Relaxed structures from a DFT study of these cases:
- a 2-atom Cu cluster on bare TaC(100)
- a single Cu adatom on bare TaC(100)
- a 3-atom Cu cluster on bare TaC(100)
- a 4-atom Cu cluster on bare TaC(100)
- a 5-atom Cu cluster on bare TaC(100)
- a 6-atom Cu cluster on bare TaC(100)

They can include metastable forms and reference structures, such as a clean host or a free molecule. Learned potentials proposed many of the starting structures, and made any amorphous part.

A slab (C52Cu6Ta52), relaxed in r2SCAN+rVV10 with the first 52 atoms held:
110
Lattice="11.3545 0 0 0 11.3545 0 0 0 25.2" pbc="T T F"
C 0 0 2
Ta 2.184 0.437 2
C 4.367 0.873 2
Ta 6.551 1.31 2
C 8.734 1.747 2
Ta 10.918 2.184 2
C 1.747 2.62 2
Ta 3.93 3.057 2
C 6.114 3.494 2
Ta 8.298 3.93 2
C 10.481 4.367 2
Ta 1.31 4.804 2
C 3.494 5.24 2
Ta 5.677 5.677 2
C 7.861 6.114 2
Ta 10.044 6.551 2
C 0.873 6.987 2
Ta 3.057 7.424 2
C 5.24 7.861 2
Ta 7.424 8.298 2
C 9.608 8.734 2
Ta 0.437 9.171 2
C 2.62 9.608 2
Ta 4.804 10.044 2
C 6.987 10.481 2
Ta 9.171 10.918 2
Ta 0 0 4.227
C 2.184 0.437 4.227
Ta 4.367 0.873 4.227
C 6.551 1.31 4.227
Ta 8.734 1.747 4.227
C 10.918 2.184 4.227
Ta 1.747 2.62 4.227
C 3.93 3.057 4.227
Ta 6.114 3.494 4.227
C 8.298 3.93 4.227
Ta 10.481 4.367 4.227
C 1.31 4.804 4.227
Ta 3.494 5.24 4.227
C 5.677 5.677 4.227
Ta 7.861 6.114 4.227
C 10.044 6.551 4.227
Ta 0.873 6.987 4.227
C 3.057 7.424 4.227
Ta 5.24 7.861 4.227
C 7.424 8.298 4.227
Ta 9.608 8.734 4.227
C 0.437 9.171 4.227
Ta 2.62 9.608 4.227
C 4.804 10.044 4.227
Ta 6.987 10.481 4.227
C 9.171 10.918 4.227
Ta 2.182 0.436 6.385
Ta 6.56 1.31 6.444
C 8.732 1.743 6.433
Ta 3.945 3.058 6.399
Ta 1.301 4.802 6.396
Ta 5.68 5.674 6.392
Ta 10.046 6.542 6.388
Ta 3.053 7.423 6.398
Ta 7.426 8.309 6.402
Ta 0.429 9.182 6.407
Ta 4.814 10.053 6.409
Ta 9.164 10.922 6.443
C 4.367 0.875 6.501
Ta 10.91 2.172 6.453
C 1.75 2.62 6.495
C 6.114 3.498 6.495
Ta 8.293 3.921 6.454
C 10.482 4.364 6.509
C 3.493 5.241 6.473
C 7.861 6.116 6.495
C 0.871 6.988 6.476
C 5.239 7.864 6.475
C 9.608 8.731 6.502
C 2.622 9.608 6.475
C 6.986 10.481 6.481
C 0.003 11.352 6.494
Ta 8.719 1.723 8.535
Ta 3.483 5.249 8.544
Ta 0.877 6.99 8.547
Ta 5.234 7.854 8.546
Ta 2.631 9.597 8.546
Ta 4.349 0.87 8.585
C 6.546 1.295 8.618
Ta 1.773 2.633 8.568
Ta 6.081 3.535 8.625
Ta 10.494 4.386 8.618
Ta 7.856 6.144 8.569
Ta 9.618 8.718 8.587
Ta 6.96 10.441 8.641
C 9.155 10.905 8.618
Ta 0.051 11.338 8.623
C 2.191 0.433 8.727
C 10.957 2.188 8.658
C 3.927 3.065 8.725
C 8.293 3.968 8.658
C 1.318 4.808 8.729
C 5.67 5.686 8.724
C 10.048 6.556 8.731
C 3.055 7.425 8.72
C 7.417 8.29 8.731
C 0.445 9.161 8.719
C 4.791 10.037 8.724
Cu 6.63 1.598 10.516
Cu 10.475 2.035 10.531
Cu 8.329 3.464 10.531
Cu 9.409 11.099 10.516
Cu 7.214 10.818 11.4
Cu 8.565 1.491 11.847

A slab (C52Cu6Ta52), relaxed in RPBE with the first 52 atoms held:
110
Lattice="11.3545 0 0 0 11.3545 0 0 0 25.2" pbc="T T F"
C 0 0 2
Ta 2.184 0.437 2
C 4.367 0.873 2
Ta 6.551 1.31 2
C 8.734 1.747 2
Ta 10.918 2.184 2
C 1.747 2.62 2
Ta 3.93 3.057 2
C 6.114 3.494 2
Ta 8.298 3.93 2
C 10.481 4.367 2
Ta 1.31 4.804 2
C 3.494 5.24 2
Ta 5.677 5.677 2
C 7.861 6.114 2
Ta 10.044 6.551 2
C 0.873 6.987 2
Ta 3.057 7.424 2
C 5.24 7.861 2
Ta 7.424 8.298 2
C 9.608 8.734 2
Ta 0.437 9.171 2
C 2.62 9.608 2
Ta 4.804 10.044 2
C 6.987 10.481 2
Ta 9.171 10.918 2
Ta 0 0 4.227
C 2.184 0.437 4.227
Ta 4.367 0.873 4.227
C 6.551 1.31 4.227
Ta 8.734 1.747 4.227
C 10.918 2.184 4.227
Ta 1.747 2.62 4.227
C 3.93 3.057 4.227
Ta 6.114 3.494 4.227
C 8.298 3.93 4.227
Ta 10.481 4.367 4.227
C 1.31 4.804 4.227
Ta 3.494 5.24 4.227
C 5.677 5.677 4.227
Ta 7.861 6.114 4.227
C 10.044 6.551 4.227
Ta 0.873 6.987 4.227
C 3.057 7.424 4.227
Ta 5.24 7.861 4.227
C 7.424 8.298 4.227
Ta 9.608 8.734 4.227
C 0.437 9.171 4.227
Ta 2.62 9.608 4.227
C 4.804 10.044 4.227
Ta 6.987 10.481 4.227
C 9.171 10.918 4.227
Ta 6.551 1.304 6.426
Ta 10.92 2.175 6.425
Ta 3.932 3.04 6.421
Ta 8.3 3.936 6.427
Ta 1.307 4.818 6.424
Ta 5.672 5.686 6.424
Ta 7.425 8.3 6.431
C 0.003 0.002 6.511
Ta 2.178 0.421 6.471
C 4.369 0.869 6.525
C 8.737 1.747 6.509
C 1.746 2.623 6.514
C 6.115 3.493 6.5
C 10.482 4.369 6.509
C 3.492 5.237 6.514
C 7.861 6.118 6.507
Ta 10.057 6.572 6.479
C 0.874 6.988 6.509
Ta 3.042 7.435 6.469
C 5.238 7.86 6.521
C 9.602 8.734 6.492
Ta 0.43 9.17 6.473
C 2.615 9.606 6.461
Ta 4.801 10.043 6.466
C 6.991 10.481 6.531
Ta 9.191 10.905 6.473
Ta 8.726 1.764 8.609
Ta 1.749 2.647 8.612
Ta 6.118 3.496 8.596
Ta 10.48 4.355 8.608
Ta 3.51 5.215 8.612
Ta 7.848 6.102 8.608
Ta 5.258 7.84 8.648
C 0.442 9.173 8.643
Ta 2.615 9.606 8.61
Ta 6.993 10.487 8.639
Ta 0 0.043 8.674
Ta 4.382 0.901 8.653
Ta 0.891 6.95 8.675
Ta 9.566 8.722 8.652
C 4.842 10.049 8.733
C 2.182 0.47 8.773
C 6.557 1.322 8.793
C 10.919 2.202 8.785
C 3.936 3.06 8.801
C 8.295 3.927 8.792
C 1.314 4.793 8.783
C 5.681 5.666 8.802
C 3.062 7.387 8.779
C 7.414 8.29 8.771
C 10.019 6.527 8.867
C 9.152 10.94 8.869
Cu 2.795 7.949 10.704
Cu 0.619 9.226 10.664
Cu 4.363 9.959 10.657
Cu 2.159 11.222 10.699
Cu 10.497 7.293 10.751
Cu 9.836 10.397 10.75

A slab (C52Cu6Ta52), relaxed in PBEsol with the first 52 atoms held:
110
Lattice="11.3545 0 0 0 11.3545 0 0 0 25.2" pbc="T T F"
C 0 0 2
Ta 2.184 0.437 2
C 4.367 0.873 2
Ta 6.551 1.31 2
C 8.734 1.747 2
Ta 10.918 2.184 2
C 1.747 2.62 2
Ta 3.93 3.057 2
C 6.114 3.494 2
Ta 8.298 3.93 2
C 10.481 4.367 2
Ta 1.31 4.804 2
C 3.494 5.24 2
Ta 5.677 5.677 2
C 7.861 6.114 2
Ta 10.044 6.551 2
C 0.873 6.987 2
Ta 3.057 7.424 2
C 5.24 7.861 2
Ta 7.424 8.298 2
C 9.608 8.734 2
Ta 0.437 9.171 2
C 2.62 9.608 2
Ta 4.804 10.044 2
C 6.987 10.481 2
Ta 9.171 10.918 2
Ta 0 0 4.227
C 2.184 0.437 4.227
Ta 4.367 0.873 4.227
C 6.551 1.31 4.227
Ta 8.734 1.747 4.227
C 10.918 2.184 4.227
Ta 1.747 2.62 4.227
C 3.93 3.057 4.227
Ta 6.114 3.494 4.227
C 8.298 3.93 4.227
Ta 10.481 4.367 4.227
C 1.31 4.804 4.227
Ta 3.494 5.24 4.227
C 5.677 5.677 4.227
Ta 7.861 6.114 4.227
C 10.044 6.551 4.227
Ta 0.873 6.987 4.227
C 3.057 7.424 4.227
Ta 5.24 7.861 4.227
C 7.424 8.298 4.227
Ta 9.608 8.734 4.227
C 0.437 9.171 4.227
Ta 2.62 9.608 4.227
C 4.804 10.044 4.227
Ta 6.987 10.481 4.227
C 9.171 10.918 4.227
Ta 2.182 0.422 6.426
Ta 6.552 1.305 6.388
Ta 10.921 2.177 6.385
Ta 3.935 3.04 6.383
Ta 8.3 3.937 6.387
Ta 1.307 4.816 6.384
Ta 5.672 5.686 6.386
Ta 10.058 6.573 6.435
Ta 3.042 7.435 6.425
Ta 7.424 8.301 6.39
C 9.602 8.736 6.442
Ta 0.429 9.168 6.427
C 2.616 9.607 6.409
Ta 4.803 10.043 6.424
Ta 9.194 10.908 6.431
C 0.006 0.004 6.46
C 4.372 0.87 6.478
C 8.739 1.749 6.467
C 1.749 2.622 6.469
C 6.116 3.492 6.457
C 10.482 4.37 6.466
C 3.492 5.237 6.47
C 7.86 6.119 6.465
C 0.875 6.985 6.459
C 5.239 7.86 6.474
C 6.992 10.482 6.483
Ta 8.727 1.766 8.533
Ta 1.75 2.65 8.534
Ta 6.119 3.496 8.52
Ta 10.481 4.354 8.532
Ta 3.513 5.213 8.534
Ta 7.846 6.101 8.531
Ta 2.608 9.605 8.515
Ta 0.006 0.051 8.582
Ta 4.382 0.901 8.569
Ta 0.9 6.944 8.583
Ta 5.259 7.841 8.566
Ta 9.553 8.72 8.558
C 0.442 9.174 8.553
C 4.848 10.05 8.646
Ta 6.993 10.489 8.558
C 2.182 0.474 8.686
C 6.558 1.321 8.704
C 10.921 2.203 8.695
C 3.937 3.059 8.709
C 8.296 3.929 8.702
C 1.315 4.793 8.692
C 5.68 5.667 8.71
C 3.062 7.383 8.69
C 7.412 8.29 8.683
C 10.019 6.527 8.768
C 9.153 10.941 8.769
Cu 2.759 7.991 10.534
Cu 0.618 9.221 10.497
Cu 4.299 9.944 10.489
Cu 2.14 11.164 10.531
Cu 10.509 7.338 10.555
Cu 9.874 10.364 10.556

A slab (C52Cu6Ta52), relaxed in RPBE with the first 52 atoms held:
110
Lattice="11.3545 0 0 0 11.3545 0 0 0 25.2" pbc="T T F"
C 0 0 2
Ta 2.184 0.437 2
C 4.367 0.873 2
Ta 6.551 1.31 2
C 8.734 1.747 2
Ta 10.918 2.184 2
C 1.747 2.62 2
Ta 3.93 3.057 2
C 6.114 3.494 2
Ta 8.298 3.93 2
C 10.481 4.367 2
Ta 1.31 4.804 2
C 3.494 5.24 2
Ta 5.677 5.677 2
C 7.861 6.114 2
Ta 10.044 6.551 2
C 0.873 6.987 2
Ta 3.057 7.424 2
C 5.24 7.861 2
Ta 7.424 8.298 2
C 9.608 8.734 2
Ta 0.437 9.171 2
C 2.62 9.608 2
Ta 4.804 10.044 2
C 6.987 10.481 2
Ta 9.171 10.918 2
Ta 0 0 4.227
C 2.184 0.437 4.227
Ta 4.367 0.873 4.227
C 6.551 1.31 4.227
Ta 8.734 1.747 4.227
C 10.918 2.184 4.227
Ta 1.747 2.62 4.227
C 3.93 3.057 4.227
Ta 6.114 3.494 4.227
C 8.298 3.93 4.227
Ta 10.481 4.367 4.227
C 1.31 4.804 4.227
Ta 3.494 5.24 4.227
C 5.677 5.677 4.227
Ta 7.861 6.114 4.227
C 10.044 6.551 4.227
Ta 0.873 6.987 4.227
C 3.057 7.424 4.227
Ta 5.24 7.861 4.227
C 7.424 8.298 4.227
Ta 9.608 8.734 4.227
C 0.437 9.171 4.227
Ta 2.62 9.608 4.227
C 4.804 10.044 4.227
Ta 6.987 10.481 4.227
C 9.171 10.918 4.227
Ta 2.181 0.436 6.417
Ta 3.942 3.058 6.433
Ta 1.304 4.803 6.429
Ta 5.679 5.675 6.425
Ta 10.046 6.545 6.42
Ta 3.055 7.424 6.43
Ta 7.425 8.31 6.436
Ta 0.433 9.179 6.44
Ta 4.814 10.051 6.443
C 4.365 0.874 6.525
Ta 6.559 1.31 6.476
C 8.732 1.744 6.467
Ta 10.911 2.174 6.48
C 1.75 2.62 6.521
C 6.113 3.498 6.522
Ta 8.293 3.922 6.481
C 10.482 4.366 6.532
C 3.494 5.242 6.497
C 7.861 6.118 6.521
C 0.872 6.988 6.499
C 5.24 7.863 6.499
C 9.608 8.732 6.527
C 2.623 9.609 6.498
C 6.986 10.482 6.511
Ta 9.165 10.925 6.475
C 0.003 11.351 6.521
Ta 4.347 0.872 8.637
Ta 8.725 1.732 8.594
Ta 1.77 2.632 8.622
Ta 3.485 5.249 8.597
Ta 7.857 6.14 8.623
Ta 0.879 6.99 8.599
Ta 5.234 7.855 8.599
Ta 9.618 8.715 8.639
Ta 2.63 9.599 8.598
C 6.547 1.301 8.697
C 10.948 2.186 8.733
Ta 6.081 3.532 8.674
C 8.295 3.96 8.732
Ta 10.497 4.389 8.666
Ta 6.963 10.447 8.693
C 9.159 10.908 8.698
Ta 0.046 11.336 8.672
C 2.19 0.432 8.796
C 3.925 3.065 8.795
C 1.319 4.808 8.8
C 5.671 5.687 8.794
C 10.049 6.556 8.801
C 3.055 7.425 8.791
C 7.418 8.29 8.798
C 0.445 9.16 8.79
C 4.791 10.038 8.791
Cu 6.61 1.573 10.642
Cu 9.39 11.073 10.643
Cu 10.512 2.055 10.666
Cu 8.328 3.507 10.666
Cu 7.174 10.764 11.625
Cu 8.573 1.508 12.063

A slab (C52Cu6Ta52), relaxed in PBEsol with the first 52 atoms held:
110
Lattice="11.3545 0 0 0 11.3545 0 0 0 25.2" pbc="T T F"
C 0 0 2
Ta 2.184 0.437 2
C 4.367 0.873 2
Ta 6.551 1.31 2
C 8.734 1.747 2
Ta 10.918 2.184 2
C 1.747 2.62 2
Ta 3.93 3.057 2
C 6.114 3.494 2
Ta 8.298 3.93 2
C 10.481 4.367 2
Ta 1.31 4.804 2
C 3.494 5.24 2
Ta 5.677 5.677 2
C 7.861 6.114 2
Ta 10.044 6.551 2
C 0.873 6.987 2
Ta 3.057 7.424 2
C 5.24 7.861 2
Ta 7.424 8.298 2
C 9.608 8.734 2
Ta 0.437 9.171 2
C 2.62 9.608 2
Ta 4.804 10.044 2
C 6.987 10.481 2
Ta 9.171 10.918 2
Ta 0 0 4.227
C 2.184 0.437 4.227
Ta 4.367 0.873 4.227
C 6.551 1.31 4.227
Ta 8.734 1.747 4.227
C 10.918 2.184 4.227
Ta 1.747 2.62 4.227
C 3.93 3.057 4.227
Ta 6.114 3.494 4.227
C 8.298 3.93 4.227
Ta 10.481 4.367 4.227
C 1.31 4.804 4.227
Ta 3.494 5.24 4.227
C 5.677 5.677 4.227
Ta 7.861 6.114 4.227
C 10.044 6.551 4.227
Ta 0.873 6.987 4.227
C 3.057 7.424 4.227
Ta 5.24 7.861 4.227
C 7.424 8.298 4.227
Ta 9.608 8.734 4.227
C 0.437 9.171 4.227
Ta 2.62 9.608 4.227
C 4.804 10.044 4.227
Ta 6.987 10.481 4.227
C 9.171 10.918 4.227
Ta 2.183 0.436 6.381
Ta 6.555 1.308 6.424
C 8.732 1.742 6.419
Ta 10.913 2.173 6.435
Ta 3.944 3.058 6.393
Ta 8.292 3.923 6.435
Ta 1.302 4.802 6.389
Ta 5.679 5.676 6.386
Ta 10.046 6.544 6.384
Ta 3.054 7.424 6.389
Ta 7.425 8.31 6.396
Ta 0.431 9.18 6.398
Ta 4.814 10.052 6.401
Ta 9.165 10.919 6.424
C 4.367 0.875 6.48
C 1.75 2.62 6.475
C 6.114 3.498 6.475
C 10.481 4.364 6.486
C 3.493 5.241 6.455
C 7.861 6.117 6.475
C 0.871 6.988 6.457
C 5.239 7.863 6.458
C 9.608 8.731 6.482
C 2.622 9.608 6.456
C 6.986 10.481 6.464
C 0.003 11.351 6.474
Ta 8.72 1.724 8.511
Ta 1.773 2.633 8.543
Ta 3.484 5.249 8.521
Ta 7.856 6.143 8.544
Ta 0.877 6.99 8.523
Ta 5.234 7.854 8.524
Ta 2.631 9.598 8.522
Ta 4.349 0.871 8.56
C 6.545 1.298 8.596
C 10.955 2.188 8.638
Ta 6.081 3.535 8.592
C 8.294 3.966 8.639
Ta 10.495 4.387 8.585
Ta 9.618 8.717 8.562
Ta 6.961 10.443 8.612
C 9.157 10.905 8.596
Ta 0.05 11.337 8.59
C 2.191 0.432 8.703
C 3.927 3.065 8.703
C 1.318 4.807 8.707
C 5.67 5.687 8.701
C 10.048 6.555 8.709
C 3.055 7.425 8.697
C 7.417 8.291 8.709
C 0.445 9.161 8.698
C 4.791 10.038 8.702
Cu 6.624 1.591 10.48
Cu 10.478 2.03 10.497
Cu 8.323 3.464 10.498
Cu 9.405 11.091 10.48
Cu 7.213 10.816 11.366
Cu 8.562 1.486 11.809
